Relaxed structures from a DFT study of a regular O atom near the interface of amorphous HfO2 on amorphous InGaZnO4

They can include metastable forms and reference structures, such as a clean host or a free molecule. Learned potentials proposed many of the starting structures, and made any amorphous part.

A reaction's end (Ga20HHf40In20O160Zn20, charge +1), relaxed in HSE06:
261
Lattice="11 0 0 0 11 0 0 0 26.3517" pbc="T T T"
O 7.876 1.048 0.054
O 6.053 8.414 0.103
In 1.719 9.321 0.233
O 4.374 5.724 0.426
O 5.179 0.092 0.471
Ga 0.883 4.335 0.72
O 3.431 8.282 0.659
In 9.529 2.156 0.87
O 10.406 5.613 0.886
Zn 5.224 2.027 0.991
O 0.199 7.978 1.119
O 7.668 9.777 1.513
Zn 6.979 7.492 1.576
O 7.195 5.424 1.668
In 4.84 9.564 1.801
In 1.89 1.039 1.901
In 9.709 9.539 1.851
O 0.747 10.298 1.853
Zn 7.265 0.592 2.042
O 0.799 2.857 2.006
O 1.853 5.377 1.979
O 3.652 2.149 2.202
Ga 9.008 5.511 2.213
In 3.632 6.611 2.176
O 8.783 7.445 2.306
O 6.604 2.424 2.362
Ga 0.649 6.767 2.457
O 9.247 3.673 2.625
O 9.244 0.903 2.651
O 5.351 7.747 2.764
O 3.212 10.44 2.821
Zn 2.938 3.776 2.891
Zn 6.173 4.226 2.851
O 1.983 7.824 3.118
O 5.864 10.843 3.384
O 4.502 4.895 3.459
O 10.467 5.93 3.634
Ga 1.643 9.614 3.558
Zn 4.247 0.93 3.695
Zn 8.14 2.459 3.799
In 0.105 3.853 3.789
O 10.286 9.299 3.919
O 1.226 0.597 4.092
O 7.661 5.986 4.522
In 9.103 7.602 4.495
In 10.192 0.379 4.561
O 1.995 4.009 4.593
In 5.792 7.17 4.715
Ga 6.852 10.373 4.829
O 6.801 3.254 5.044
O 3.691 6.839 4.96
O 7.272 8.638 4.989
O 8.187 0.657 5.235
O 10.222 2.631 5.194
O 3.75 1.687 5.395
O 2.052 9.418 5.432
In 3.642 4.835 5.527
Ga 7.261 4.81 5.871
Zn 5.447 2.158 6.04
In 2.019 0.618 6.066
Ga 3.001 8.013 6.136
O 5.987 0.093 6.309
O 5.646 5.611 6.299
O 9.922 7.496 6.442
O 10.961 10.739 6.469
O 4.734 8.491 6.738
Zn 0.391 8.79 6.684
Ga 10.639 3.028 6.934
Ga 7.738 0.977 7.068
O 0.087 4.738 7.407
O 8.34 4.889 7.379
O 1.808 7.407 7.383
Ga 4.858 10.177 7.434
Ga 9.786 6.065 7.528
O 0.985 1.891 7.62
O 3.316 4.491 7.553
O 6.481 2.246 7.699
Zn 5.551 6.969 7.7
O 3.131 10.753 7.697
O 9.21 2.155 7.806
O 8.456 10.58 8.041
Zn 1.764 5.579 8.052
In 10.404 0.366 8.386
O 7.179 7.305 8.681
O 0.638 9.51 8.809
In 7.786 3.485 8.904
O 5.723 10.454 9.007
Zn 2.034 2.274 9.158
Ga 4.2 4.554 9.246
O 4.508 6.461 9.242
In 7.482 9.23 9.185
O 10.25 6.606 9.297
Ga 2.4 10.025 9.25
Zn 5.481 1.418 9.427
O 3.927 2.704 9.575
Ga 0.051 8.171 9.929
O 6.108 4.523 9.976
O 3.645 8.93 10.024
O 2.415 5.38 10.09
O 2.136 0.483 10.284
O 7.139 2.026 10.281
O 9.98 0.467 10.428
In 6.324 6.633 10.539
Ga 3.183 7.135 10.528
O 9.434 8.991 10.542
H 9.745 9.966 10.6
O 8.967 3.947 10.654
Ga 9.607 5.668 10.783
O 1.284 2.756 10.919
O 6.535 8.836 11.047
O 1.435 7.851 11.067
Ga 4.924 9.855 11.119
O 5.05 0.683 11.298
In 8.187 0.765 11.428
Zn 0.646 0.616 11.573
In 3.384 1.854 11.578
Ga 1.675 4.405 11.604
O 8.193 6.515 11.556
Zn 6.792 3.448 11.687
O 10.994 5.237 11.893
O 4.552 6.74 11.854
O 3.435 3.922 12.184
In 9.875 3.277 12.539
In 8.602 8.434 12.575
O 0.278 9.932 12.564
O 4.27 9.443 12.803
O 7.893 2.206 12.935
Ga 4.433 5.239 12.889
Ga 1.045 8.319 12.963
O 8.115 10.483 12.988
O 6.164 4.565 13.144
O 10.743 1.547 13.15
O 2.6 1.022 13.294
O 10.378 7.489 13.362
O 1.994 6.698 13.457
O 1.075 3.892 13.587
Zn 5.526 8.297 13.56
Zn 7.72 5.804 13.776
O 7.219 7.633 13.826
Zn 10.25 10.727 13.942
O 9.354 4.649 13.998
Hf 0.222 5.733 14.148
Zn 3.253 10.336 14.147
Hf 1.406 2.105 14.484
Hf 7.391 1 14.673
O 4.245 5.54 14.713
O 1.847 8.863 14.732
O 5.628 2.275 15.094
Hf 2.977 7.157 15.281
Hf 5.637 4.252 15.425
O 4.706 8.228 15.358
O 8.938 10.906 15.382
O 0.638 0.322 15.497
O 8.4 2.372 15.745
O 7.319 5.199 15.697
O 6.066 10.839 15.732
O 2.845 2.629 15.839
O 1.634 5.677 15.824
O 0.053 2.794 15.922
O 10.191 6.017 15.921
O 3.308 10.767 16.046
Hf 9.177 4.279 16.22
Hf 4.502 1.269 16.544
Hf 9.979 1.159 16.582
Hf 1.301 9.747 16.72
Hf 5.849 9.044 16.815
O 7.516 8.038 16.942
O 2.392 7.867 17.138
O 10.802 8.262 17.133
O 5.352 4.285 17.346
Hf 1.753 3.357 17.491
Hf 0.591 6.416 17.458
O 10.873 4.337 17.656
O 10.483 10.607 17.803
O 5.098 7.417 17.929
O 5.84 1.473 18.042
O 8.302 4.618 17.974
Hf 9.041 8.75 18.146
Hf 6.748 6.113 18.177
O 9.325 1.968 18.309
O 3.46 2.28 18.255
O 2.248 10.267 18.351
O 5.087 9.932 18.525
O 7.946 10.392 18.546
O 2.094 5.15 18.551
O 1.022 1.987 18.661
Hf 3.535 8.504 19.027
Hf 5.208 3.209 19.163
O 8.127 7.186 19.217
Hf 9.83 3.754 19.316
O 10.583 6.137 19.325
Hf 9.678 0.393 19.651
Hf 2.551 0.839 19.689
O 5.839 5.282 19.709
O 1.659 7.77 19.687
Hf 6.309 0.257 19.753
O 9.985 9.012 19.96
O 6.828 2.493 20.175
O 4.547 1.273 20.367
Hf 1.373 5.769 20.379
O 8.636 4.752 20.546
O 0.533 0.175 20.615
O 2.991 9.92 20.613
O 0.415 4.033 20.724
O 4.254 7.593 20.664
O 9.709 2.178 20.76
O 4.164 3.827 20.796
O 8.105 0.161 20.914
Hf 9.254 6.656 20.929
Hf 0.796 9.126 21.043
O 2.271 2.002 21.383
O 5.988 9.92 21.441
Hf 4.665 5.716 21.601
Hf 7.508 3.543 21.745
O 0.158 7.027 21.744
Hf 0.384 2.228 21.875
O 7.921 7.82 21.864
O 2.54 5.926 21.985
Hf 4.118 2.327 22.323
O 6.508 5.212 22.287
Hf 4.185 9.22 22.253
Hf 7.901 9.771 22.386
O 2.08 8.682 22.599
O 10.077 9.557 22.566
O 4.032 0.22 22.839
O 6.15 2.418 22.884
O 8.953 5.634 22.863
O 5.09 7.385 23.09
O 4.146 4.283 23.211
O 8.69 2.904 23.255
Hf 1.534 6.961 23.45
O 0.607 0.814 23.454
O 0.39 3.384 23.527
Hf 7.25 6.724 23.561
O 8.508 0.109 24.009
O 7.258 8.758 24.108
O 3.254 2.107 24.296
Hf 9.692 4.411 24.345
Hf 10.396 10.415 24.369
O 3.964 9.263 24.497
O 6.116 0.303 24.574
Hf 7.302 1.986 24.575
O 0.095 6.018 24.588
O 2.957 6.34 24.695
Hf 4.12 0.233 24.865
O 5.894 5.845 24.885
O 0.618 8.628 24.889
Hf 1.199 2.061 25.002
Hf 3.998 4.358 25.174
O 8.497 6.337 25.259
Hf 4.581 7.423 25.309
O 8.25 3.583 25.614
O 5.563 3.077 25.732
Hf 7.282 10.018 25.777
O 10.787 0.808 25.917
O 10.746 3.341 25.939
Hf 10.161 7.27 25.855
O 9.307 9.241 25.883
O 2.26 3.687 26.003
O 2.373 0.374 26.116
Zn 6.866 4.818 26.219
